Relaxed structures from a DFT study of the reaction H* + H* → H2(g) (recombinative desorption) at neighbouring atoms of two dimers in one row (Ge-H and Ge-H) on otherwise clean Ge(001)-2×1, with one B atom as the first atom's partner in its dimer

They can include metastable forms and reference structures, such as a clean host or a free molecule. Learned potentials proposed many of the starting structures, and made any amorphous part.

A slab (BGe111H34, net moment 1 μB), relaxed in r2SCAN+rVV10 with the first 64 atoms held:
146
Lattice="16.001 0 0 0 16.001 0 0 0 22.5" pbc="T T F"
H 2 0.829 6
H 6 0.829 6
H 10.001 0.829 6
H 14.001 0.829 6
H 2 3.171 6
H 6 3.171 6
H 10.001 3.171 6
H 14.001 3.171 6
H 2 4.829 6
H 6 4.829 6
H 10.001 4.829 6
H 14.001 4.829 6
H 2 7.171 6
H 6 7.171 6
H 10.001 7.171 6
H 14.001 7.171 6
H 2 8.83 6
H 6 8.83 6
H 10.001 8.83 6
H 14.001 8.83 6
H 2 11.172 6
H 6 11.172 6
H 10.001 11.172 6
H 14.001 11.172 6
H 2 12.83 6
H 6 12.83 6
H 10.001 12.83 6
H 14.001 12.83 6
H 2 15.172 6
H 6 15.172 6
H 10.001 15.172 6
H 14.001 15.172 6
Ge 2 2 7
Ge 6 2 7
Ge 10.001 2 7
Ge 14.001 2 7
Ge 2 6 7
Ge 6 6 7
Ge 10.001 6 7
Ge 14.001 6 7
Ge 2 10.001 7
Ge 6 10.001 7
Ge 10.001 10.001 7
Ge 14.001 10.001 7
Ge 2 14.001 7
Ge 6 14.001 7
Ge 10.001 14.001 7
Ge 14.001 14.001 7
Ge 0 2 8.414
Ge 4 2 8.414
Ge 8.001 2 8.414
Ge 12.001 2 8.414
Ge 0 6 8.414
Ge 4 6 8.414
Ge 8.001 6 8.414
Ge 12.001 6 8.414
Ge 0 10.001 8.414
Ge 4 10.001 8.414
Ge 8.001 10.001 8.414
Ge 12.001 10.001 8.414
Ge 0 14.001 8.414
Ge 4 14.001 8.414
Ge 8.001 14.001 8.414
Ge 12.001 14.001 8.414
Ge 4.02 0 9.828
Ge 7.946 0.001 9.831
Ge 12.015 0.003 9.823
Ge 15.941 0.001 9.823
Ge 4.062 4 9.824
Ge 7.99 4.001 9.827
Ge 12.07 3.999 9.821
Ge 15.978 4.004 9.832
Ge 4.007 8 9.825
Ge 7.933 8.002 9.81
Ge 12.02 7.999 9.818
Ge 15.942 8 9.815
Ge 4.064 12 9.826
Ge 7.984 11.999 9.826
Ge 12.061 12.002 9.819
Ge 15.982 11.998 9.831
Ge 1.971 0 11.144
Ge 2.029 4.002 11.143
Ge 10.042 3.994 11.14
Ge 1.963 8 11.147
Ge 9.965 8.003 11.113
Ge 2.031 12.001 11.145
Ge 10.034 12.012 11.138
Ge 9.981 0 11.158
Ge 13.97 0.008 11.327
Ge 6.03 3.998 11.331
Ge 14.02 4.019 11.349
Ge 5.969 8.003 11.318
Ge 13.984 7.991 11.315
Ge 6.029 12 11.339
Ge 14.015 11.982 11.336
Ge 5.977 15.996 11.338
Ge 1.999 2.001 12.53
Ge 10.006 2.006 12.549
Ge 1.991 5.998 12.538
Ge 10.01 6.005 12.491
Ge 1.993 10.001 12.536
Ge 9.972 10.003 12.484
Ge 2 14.002 12.536
Ge 9.96 14 12.534
Ge 5.997 2 12.797
Ge 14 2.007 12.796
Ge 5.976 6.008 12.779
Ge 13.956 6.024 12.813
Ge 5.991 9.986 12.793
Ge 13.98 9.973 12.793
Ge 6.012 14 12.807
Ge 14.016 13.997 12.772
Ge 0.088 1.873 14.126
Ge 8.084 1.856 14.142
Ge 3.907 2.129 14.13
Ge 3.902 5.872 14.135
Ge 8.087 6.036 14.068
Ge 0.066 6.134 14.123
Ge 11.869 9.801 14.096
Ge 0.073 9.862 14.127
Ge 8.111 9.972 14.07
Ge 3.905 10.128 14.133
Ge 3.914 13.868 14.13
Ge 11.917 13.928 14.087
Ge 0.087 14.129 14.13
Ge 8.109 14.09 14.133
Ge 11.921 2.184 14.15
Ge 11.853 6.116 14.155
B 11.12 7.967 14.676
Ge 10.982 0.047 14.938
Ge 0.975 4.009 14.913
Ge 9.023 3.969 14.927
Ge 3.002 8.001 14.919
Ge 0.975 11.992 14.913
Ge 3.012 15.997 14.916
Ge 9.064 7.996 15.2
Ge 11.196 11.882 15.316
Ge 8.682 12.002 15.303
Ge 0.62 0.002 15.742
Ge 3.367 3.999 15.745
Ge 11.406 4.13 15.718
Ge 0.614 7.995 15.742
Ge 3.367 12 15.743
Ge 8.599 15.976 15.735
H 8.783 7.983 16.712
H 8.195 11.961 16.762

A slab (BGe111H34, net moment 1 μB), relaxed in r2SCAN+rVV10 with the first 64 atoms held:
146
Lattice="16.001 0 0 0 16.001 0 0 0 22.5" pbc="T T F"
H 2 0.829 6
H 6 0.829 6
H 10.001 0.829 6
H 14.001 0.829 6
H 2 3.171 6
H 6 3.171 6
H 10.001 3.171 6
H 14.001 3.171 6
H 2 4.829 6
H 6 4.829 6
H 10.001 4.829 6
H 14.001 4.829 6
H 2 7.171 6
H 6 7.171 6
H 10.001 7.171 6
H 14.001 7.171 6
H 2 8.83 6
H 6 8.83 6
H 10.001 8.83 6
H 14.001 8.83 6
H 2 11.172 6
H 6 11.172 6
H 10.001 11.172 6
H 14.001 11.172 6
H 2 12.83 6
H 6 12.83 6
H 10.001 12.83 6
H 14.001 12.83 6
H 2 15.172 6
H 6 15.172 6
H 10.001 15.172 6
H 14.001 15.172 6
Ge 2 2 7
Ge 6 2 7
Ge 10.001 2 7
Ge 14.001 2 7
Ge 2 6 7
Ge 6 6 7
Ge 10.001 6 7
Ge 14.001 6 7
Ge 2 10.001 7
Ge 6 10.001 7
Ge 10.001 10.001 7
Ge 14.001 10.001 7
Ge 2 14.001 7
Ge 6 14.001 7
Ge 10.001 14.001 7
Ge 14.001 14.001 7
Ge 0 2 8.414
Ge 4 2 8.414
Ge 8.001 2 8.414
Ge 12.001 2 8.414
Ge 0 6 8.414
Ge 4 6 8.414
Ge 8.001 6 8.414
Ge 12.001 6 8.414
Ge 0 10.001 8.414
Ge 4 10.001 8.414
Ge 8.001 10.001 8.414
Ge 12.001 10.001 8.414
Ge 0 14.001 8.414
Ge 4 14.001 8.414
Ge 8.001 14.001 8.414
Ge 12.001 14.001 8.414
Ge 4.057 0.002 9.82
Ge 7.989 0.002 9.828
Ge 12.053 0 9.83
Ge 15.978 0.001 9.83
Ge 4.024 4.003 9.831
Ge 7.944 4.004 9.826
Ge 12.028 3.996 9.815
Ge 15.941 4.003 9.824
Ge 4.058 7.999 9.822
Ge 7.967 7.998 9.81
Ge 12.051 8.001 9.821
Ge 15.988 8.001 9.82
Ge 4.022 11.998 9.83
Ge 7.956 11.997 9.829
Ge 12.033 12.003 9.816
Ge 15.937 11.999 9.827
Ge 2.027 0.001 11.143
Ge 1.972 4.002 11.143
Ge 9.991 3.987 11.13
Ge 2.029 8.001 11.145
Ge 10.004 7.999 11.12
Ge 1.97 12 11.144
Ge 10.003 11.998 11.138
Ge 10.027 15.992 11.166
Ge 6.024 0.008 11.322
Ge 14.016 -0.001 11.34
Ge 5.983 4.015 11.346
Ge 13.973 4.01 11.331
Ge 6.019 7.993 11.327
Ge 14.027 8.009 11.312
Ge 5.987 11.988 11.336
Ge 13.972 11.998 11.341
Ge 1.998 2.001 12.532
Ge 9.997 2.001 12.543
Ge 1.995 6.001 12.534
Ge 9.941 5.99 12.488
Ge 1.991 10.001 12.537
Ge 9.965 9.996 12.495
Ge 1.998 14.002 12.531
Ge 10.026 13.984 12.535
Ge 5.997 2.004 12.793
Ge 13.999 2.013 12.79
Ge 6.019 6.014 12.821
Ge 13.991 6.024 12.78
Ge 5.995 9.984 12.798
Ge 13.975 9.984 12.793
Ge 5.982 14.005 12.773
Ge 13.986 13.999 12.806
Ge 3.908 1.877 14.128
Ge 11.91 1.94 14.135
Ge 0.084 2.132 14.127
Ge 8.078 2.161 14.14
Ge 0.076 5.876 14.124
Ge 8.133 5.942 14.134
Ge 3.91 6.137 14.13
Ge 11.897 6.218 14.109
Ge 11.868 9.841 14.106
Ge 3.905 9.868 14.132
Ge 8.109 9.975 14.085
Ge 0.069 10.131 14.122
Ge 0.083 13.871 14.124
Ge 8.081 13.973 14.081
Ge 3.907 14.133 14.13
Ge 11.891 14.059 14.137
B 11.08 8.024 14.672
Ge 0.982 0 14.912
Ge 9.032 0.057 14.919
Ge 3.009 4.008 14.914
Ge 10.941 4.09 14.91
Ge 0.974 8.005 14.913
Ge 3.009 12 14.913
Ge 9.027 7.982 15.201
Ge 11.282 11.942 15.326
Ge 8.774 11.975 15.327
Ge 3.373 0.005 15.742
Ge 11.409 0.004 15.711
Ge 0.616 4.005 15.738
Ge 8.572 4.056 15.736
Ge 3.361 8.001 15.746
Ge 0.616 12 15.736
H 8.802 7.997 16.724
H 8.209 11.995 16.758

A slab (BGe111H34, net moment 1 μB), relaxed in r2SCAN+rVV10 with the first 64 atoms held:
146
Lattice="16.001 0 0 0 16.001 0 0 0 25" pbc="T T F"
H 2 0.829 6
H 6 0.829 6
H 10.001 0.829 6
H 14.001 0.829 6
H 2 3.171 6
H 6 3.171 6
H 10.001 3.171 6
H 14.001 3.171 6
H 2 4.829 6
H 6 4.829 6
H 10.001 4.829 6
H 14.001 4.829 6
H 2 7.171 6
H 6 7.171 6
H 10.001 7.171 6
H 14.001 7.171 6
H 2 8.83 6
H 6 8.83 6
H 10.001 8.83 6
H 14.001 8.83 6
H 2 11.172 6
H 6 11.172 6
H 10.001 11.172 6
H 14.001 11.172 6
H 2 12.83 6
H 6 12.83 6
H 10.001 12.83 6
H 14.001 12.83 6
H 2 15.172 6
H 6 15.172 6
H 10.001 15.172 6
H 14.001 15.172 6
Ge 2 2 7
Ge 6 2 7
Ge 10.001 2 7
Ge 14.001 2 7
Ge 2 6 7
Ge 6 6 7
Ge 10.001 6 7
Ge 14.001 6 7
Ge 2 10.001 7
Ge 6 10.001 7
Ge 10.001 10.001 7
Ge 14.001 10.001 7
Ge 2 14.001 7
Ge 6 14.001 7
Ge 10.001 14.001 7
Ge 14.001 14.001 7
Ge 0 2 8.414
Ge 4 2 8.414
Ge 8.001 2 8.414
Ge 12.001 2 8.414
Ge 0 6 8.414
Ge 4 6 8.414
Ge 8.001 6 8.414
Ge 12.001 6 8.414
Ge 0 10.001 8.414
Ge 4 10.001 8.414
Ge 8.001 10.001 8.414
Ge 12.001 10.001 8.414
Ge 0 14.001 8.414
Ge 4 14.001 8.414
Ge 8.001 14.001 8.414
Ge 12.001 14.001 8.414
Ge 4.057 0.002 9.821
Ge 7.989 0.002 9.828
Ge 12.053 0 9.829
Ge 15.978 0.001 9.83
Ge 4.023 4.003 9.831
Ge 7.943 4.004 9.827
Ge 12.027 3.996 9.815
Ge 15.941 4.003 9.824
Ge 4.057 7.999 9.822
Ge 7.967 7.998 9.81
Ge 12.052 8.001 9.821
Ge 15.988 8.001 9.82
Ge 4.021 11.998 9.83
Ge 7.956 11.997 9.829
Ge 12.033 12.003 9.816
Ge 15.938 11.999 9.827
Ge 2.027 0.001 11.144
Ge 1.972 4.003 11.143
Ge 9.99 3.984 11.13
Ge 2.029 8.001 11.146
Ge 10.004 7.997 11.12
Ge 1.97 12 11.145
Ge 10.004 11.997 11.137
Ge 10.026 15.991 11.165
Ge 6.024 0.009 11.322
Ge 14.016 0 11.34
Ge 5.982 4.015 11.346
Ge 13.972 4.01 11.331
Ge 6.018 7.992 11.327
Ge 14.027 8.009 11.312
Ge 5.987 11.988 11.335
Ge 13.973 11.998 11.34
Ge 1.997 2.002 12.532
Ge 9.997 1.999 12.545
Ge 1.994 6.001 12.535
Ge 9.94 5.987 12.488
Ge 1.991 10.001 12.537
Ge 9.964 9.994 12.494
Ge 1.998 14.002 12.533
Ge 10.026 13.983 12.533
Ge 5.996 2.004 12.794
Ge 13.999 2.013 12.791
Ge 6.018 6.014 12.822
Ge 13.991 6.024 12.78
Ge 5.993 9.984 12.797
Ge 13.975 9.984 12.792
Ge 5.982 14.005 12.772
Ge 13.986 13.999 12.805
Ge 3.907 1.877 14.129
Ge 11.91 1.939 14.135
Ge 0.085 2.133 14.127
Ge 8.076 2.164 14.143
Ge 0.076 5.875 14.125
Ge 8.133 5.943 14.133
Ge 3.909 6.137 14.131
Ge 11.896 6.218 14.108
Ge 11.868 9.841 14.104
Ge 3.904 9.867 14.133
Ge 8.108 9.976 14.083
Ge 0.069 10.129 14.123
Ge 0.082 13.871 14.125
Ge 8.082 13.977 14.078
Ge 3.908 14.133 14.131
Ge 11.89 14.062 14.134
B 11.078 8.024 14.669
Ge 0.981 0 14.913
Ge 9.032 0.061 14.92
Ge 3.008 4.008 14.916
Ge 10.941 4.091 14.911
Ge 0.974 8.004 14.915
Ge 3.011 12 14.915
Ge 9.025 7.983 15.2
Ge 11.278 11.943 15.318
Ge 8.77 11.977 15.324
Ge 3.373 0.005 15.743
Ge 11.408 0.005 15.713
Ge 0.615 4.004 15.74
Ge 8.573 4.059 15.738
Ge 3.36 8.001 15.747
Ge 0.617 12 15.737
H 8.8 7.996 16.722
H 8.21 11.996 16.756
